Relaxed structures from a DFT study of Zn on Si's site in SiC (P63mc); 4H polytype, on the hexagonal site of Si

They can include metastable forms, forms that only their symmetry keeps from distorting, and reference structures, such as a clean host or a free molecule. Many lattices were held, and may come from another functional. Learned potentials proposed many of the starting structures, and made any amorphous part.

A supercell with the defect (80 C, 79 Si and 1 Zn atoms, charge +1, net moment 3 μB), relaxed in HSE06:
160
Lattice="-6.1558 10.6622 0 7.6948 -2.6655 -10.0772 -12.3116 -5.3311 0" pbc="T T T"
C -6.157 -5.334 -8.189
C -3.08 -5.331 -8.189
C -7.692 -2.665 -8.189
C -4.622 -2.681 -8.191
C -1.538 -2.68 -8.193
C 1.541 -2.663 -8.187
C 4.617 -2.663 -8.188
C -3.08 -0.166 -8.248
C -9.234 0.002 -8.188
C -6.16 -0.003 -8.188
C 0.005 -0.001 -8.186
C 3.08 0.001 -8.187
C -10.773 2.669 -8.19
C -7.712 2.669 -8.191
C -4.762 2.75 -8.249
C 1.558 2.671 -8.19
C -1.391 2.753 -8.249
C -6.168 5.341 -8.193
C -3.077 5.339 -8.186
C 0.013 5.346 -8.19
Si -4.62 -6.218 -7.558
Si -6.163 -3.563 -7.555
Si -3.081 -3.559 -7.555
Si 0.009 -3.548 -7.551
Si -7.701 -0.892 -7.557
Si 1.546 -0.89 -7.556
Si 4.616 -0.889 -7.557
Si -9.245 1.775 -7.556
Zn -3.077 1.777 -7.566
Si 3.087 1.773 -7.555
Si -7.701 4.442 -7.555
Si 1.541 4.445 -7.556
Si -3.077 7.117 -7.555
Si -0.001 7.119 -7.555
Si -4.643 -0.908 -7.548
Si -1.516 -0.901 -7.545
Si -6.186 1.765 -7.549
Si 0.028 1.768 -7.549
Si -4.616 4.473 -7.545
Si -1.535 4.474 -7.549
C -7.697 -6.22 -5.663
C -9.232 -3.555 -5.662
C -6.159 -3.556 -5.663
C -3.079 -3.554 -5.662
C -10.774 -0.888 -5.662
C -7.697 -0.889 -5.663
C -4.623 -0.895 -5.659
C -1.536 -0.893 -5.659
C 1.538 -0.888 -5.662
C -12.314 1.78 -5.663
C -9.238 1.777 -5.663
C -6.165 1.776 -5.66
C 0.006 1.777 -5.66
C -10.775 4.443 -5.664
C -7.697 4.443 -5.662
C -4.62 4.45 -5.659
C -1.538 4.449 -5.66
C -6.156 7.11 -5.661
C -3.08 7.109 -5.662
C -3.08 1.777 -5.488
Si -6.158 -5.332 -5.042
Si -10.765 -2.663 -5.037
Si -7.694 -2.665 -5.04
Si -4.62 -2.672 -5.038
Si -1.539 -2.67 -5.038
Si -12.307 0.007 -5.039
Si -9.233 0.001 -5.041
Si -6.161 -0.001 -5.034
Si -3.079 -0.031 -5.026
Si 0.004 0 -5.033
Si 3.078 0 -5.04
Si -10.774 2.668 -5.042
Si -7.703 2.668 -5.038
Si -4.645 2.682 -5.028
Si -1.511 2.683 -5.028
Si -9.236 5.331 -5.042
Si -6.161 5.336 -5.037
Si -3.078 5.337 -5.033
Si -4.616 7.999 -5.036
Si -1.54 7.999 -5.039
C -9.236 -5.333 -3.151
C -7.694 -2.664 -3.152
C -12.313 -0.001 -3.151
C -9.232 -0.001 -3.152
C -13.852 2.664 -3.15
C -10.774 2.665 -3.152
C -12.313 5.33 -3.152
C -9.234 5.331 -3.151
C -7.695 7.998 -3.15
C -10.771 -2.666 -3.149
C -4.618 -2.667 -3.15
C -6.156 -0.001 -3.147
C -3.079 -0.007 -3.134
C 0 0 -3.148
C -7.696 2.665 -3.149
C -4.622 2.668 -3.135
C -1.534 2.668 -3.135
C -6.155 5.33 -3.15
C -3.077 5.331 -3.147
C -4.617 7.996 -3.148
Si -10.771 -4.442 -2.52
Si -7.699 -4.441 -2.532
Si -12.302 -1.773 -2.515
Si -9.232 -1.777 -2.522
Si -6.156 -1.778 -2.52
Si -3.078 -1.786 -2.515
Si -13.849 0.89 -2.52
Si -10.771 0.886 -2.532
Si -7.695 0.889 -2.52
Si -4.619 0.887 -2.516
Si -1.536 0.887 -2.517
Si -15.389 3.554 -2.52
Si -12.314 3.553 -2.529
Si -9.234 3.553 -2.528
Si -6.163 3.558 -2.515
Si -3.077 3.557 -2.517
Si -10.774 6.22 -2.528
Si -7.691 6.222 -2.529
Si -4.616 6.221 -2.519
Si -6.154 8.885 -2.52
C -10.774 -4.441 -0.624
C -12.31 -1.778 -0.621
C -9.233 -1.777 -0.625
C -6.155 -1.777 -0.622
C -13.848 0.888 -0.623
C -10.772 0.875 -0.637
C -7.694 0.889 -0.622
C -4.616 0.888 -0.621
C -1.538 0.888 -0.622
C -15.388 3.554 -0.623
C -12.313 3.553 -0.63
C -9.232 3.553 -0.629
C -6.156 3.555 -0.619
C -3.076 3.554 -0.621
C -13.862 6.226 -0.637
C -10.772 6.222 -0.63
C -7.681 6.227 -0.636
C -4.613 6.22 -0.623
C -9.233 8.884 -0.619
C -6.153 8.887 -0.624
Si -10.771 -2.667 -0.002
Si -7.696 -2.664 -0.008
Si -12.314 -0.002 -0.004
Si -9.232 -0.002 -0.008
Si -6.155 0 -0.002
Si -3.078 -0.001 -0.002
Si -0.001 0 -0.003
Si -13.853 2.664 -0.004
Si -10.774 2.659 -0.036
Si -7.694 2.664 -0.003
Si -4.616 2.665 -0.001
Si -1.54 2.664 -0.001
Si -15.394 5.33 -0.006
Si -12.317 5.333 -0.037
Si -9.229 5.334 -0.036
Si -6.151 5.331 -0.004
Si -3.077 5.33 -0.002
Si -10.773 7.998 -0.003
Si -7.692 7.999 -0.004
Si -4.617 7.996 -0.002

A supercell with the defect (80 C, 79 Si and 1 Zn atoms, charge +1, net moment 1 μB), relaxed in HSE06:
160
Lattice="-6.1558 10.6622 0 7.6948 -2.6655 -10.0772 -12.3116 -5.3311 0" pbc="T T T"
C -3.084 -0.187 -8.272
C -4.764 2.743 -8.252
C -6.157 -5.335 -8.188
C -3.079 -5.332 -8.188
C -7.692 -2.666 -8.188
C -4.622 -2.684 -8.192
C -1.54 -2.681 -8.195
C 1.541 -2.664 -8.187
C 4.617 -2.664 -8.188
C -9.234 0.001 -8.188
C -6.162 -0.003 -8.189
C 0.007 -0.002 -8.186
C 3.08 0 -8.186
C -10.773 2.669 -8.189
C -7.712 2.669 -8.19
C -1.394 2.748 -8.246
C 1.558 2.67 -8.188
C -6.168 5.339 -8.192
C -3.076 5.336 -8.185
C 0.012 5.346 -8.188
Si -4.62 -6.219 -7.557
Si -6.164 -3.563 -7.555
Si -3.082 -3.559 -7.554
Si -7.702 -0.893 -7.557
Si -4.644 -0.908 -7.55
Si 1.547 -0.89 -7.555
Si 4.616 -0.89 -7.557
Si -9.246 1.774 -7.555
Si 3.086 1.773 -7.554
Si -7.7 4.442 -7.553
Si 1.541 4.445 -7.555
Si -3.076 7.114 -7.555
Si -0.001 7.117 -7.555
Si 0.011 -3.549 -7.548
Si -1.512 -0.897 -7.545
Si -6.185 1.763 -7.545
Zn -3.072 1.768 -7.539
Si 0.027 1.769 -7.544
Si -4.613 4.468 -7.542
Si -1.533 4.468 -7.547
C -7.697 -6.22 -5.663
C -9.233 -3.555 -5.661
C -6.158 -3.555 -5.663
C -3.079 -3.553 -5.663
C -10.773 -0.888 -5.661
C -7.695 -0.889 -5.663
C -4.621 -0.891 -5.662
C -1.537 -0.889 -5.661
C 1.538 -0.888 -5.661
C -12.313 1.78 -5.662
C -9.237 1.777 -5.662
C -6.161 1.777 -5.658
C 0.004 1.778 -5.656
C -10.774 4.444 -5.664
C -7.696 4.443 -5.661
C -4.62 4.449 -5.657
C -1.538 4.449 -5.658
C -6.156 7.11 -5.661
C -3.08 7.109 -5.661
C -3.077 1.789 -5.519
Si -6.157 -5.332 -5.043
Si -10.767 -2.663 -5.036
Si -7.694 -2.665 -5.04
Si -4.619 -2.669 -5.039
Si -1.54 -2.667 -5.038
Si -12.308 0.005 -5.039
Si -9.232 0.001 -5.041
Si -6.159 0 -5.034
Si -3.079 -0.014 -5.032
Si 0.004 0.002 -5.033
Si 3.078 0 -5.04
Si -10.774 2.668 -5.042
Si -7.7 2.667 -5.037
Si -4.632 2.676 -5.023
Si -1.524 2.678 -5.022
Si -9.235 5.331 -5.041
Si -6.16 5.335 -5.036
Si -3.077 5.336 -5.033
Si -4.616 7.999 -5.035
Si -1.54 7.998 -5.04
C -9.236 -5.333 -3.151
C -7.693 -2.665 -3.151
C -4.617 -2.666 -3.15
C -12.313 -0.001 -3.152
C -9.23 -0.002 -3.153
C -13.853 2.664 -3.151
C -10.773 2.664 -3.153
C -12.313 5.33 -3.153
C -9.234 5.331 -3.152
C -7.695 7.999 -3.15
C -10.77 -2.666 -3.148
C -6.155 -0.001 -3.147
C -3.078 -0.004 -3.139
C 0 0 -3.147
C -7.696 2.665 -3.149
C -4.625 2.671 -3.132
C -1.531 2.671 -3.131
C -6.156 5.331 -3.148
C -3.078 5.331 -3.146
C -4.618 7.996 -3.148
Si -10.772 -4.442 -2.52
Si -7.698 -4.442 -2.533
Si -12.303 -1.774 -2.514
Si -9.231 -1.778 -2.523
Si -6.155 -1.777 -2.52
Si -3.078 -1.782 -2.517
Si -13.85 0.888 -2.521
Si -10.771 0.883 -2.537
Si -7.694 0.888 -2.521
Si -4.618 0.889 -2.516
Si -1.536 0.889 -2.516
Si -15.39 3.553 -2.521
Si -12.315 3.552 -2.532
Si -9.233 3.553 -2.529
Si -6.162 3.558 -2.513
Si -3.077 3.556 -2.515
Si -10.773 6.22 -2.529
Si -7.692 6.222 -2.528
Si -4.616 6.221 -2.518
Si -6.154 8.886 -2.519
C -10.773 -4.442 -0.623
C -12.309 -1.779 -0.62
C -9.231 -1.779 -0.625
C -6.154 -1.778 -0.622
C -13.848 0.888 -0.623
C -10.771 0.868 -0.645
C -7.693 0.888 -0.623
C -4.616 0.888 -0.62
C -1.539 0.887 -0.621
C -12.313 3.55 -0.633
C -15.389 3.554 -0.623
C -9.231 3.55 -0.632
C -6.156 3.555 -0.617
C -3.077 3.554 -0.619
C -13.861 6.224 -0.635
C -10.772 6.221 -0.63
C -7.683 6.226 -0.633
C -4.614 6.22 -0.622
C -9.233 8.884 -0.62
C -6.153 8.887 -0.623
Si -10.771 -2.667 -0.001
Si -7.693 -2.665 -0.007
Si -12.313 -0.004 -0.006
Si -9.231 -0.004 -0.011
Si -6.154 -0.001 -0.002
Si -3.078 -0.001 -0.001
Si -0.001 0 -0.002
Si -13.854 2.662 -0.005
Si -10.773 2.653 -0.048
Si -7.694 2.663 -0.003
Si -4.617 2.665 -0.001
Si -1.54 2.663 -0.001
Si -15.394 5.328 -0.005
Si -12.313 5.328 -0.038
Si -9.233 5.329 -0.033
Si -6.153 5.331 -0.002
Si -3.078 5.329 -0.002
Si -10.773 7.996 -0.002
Si -7.694 7.999 -0.002
Si -4.618 7.995 -0.002
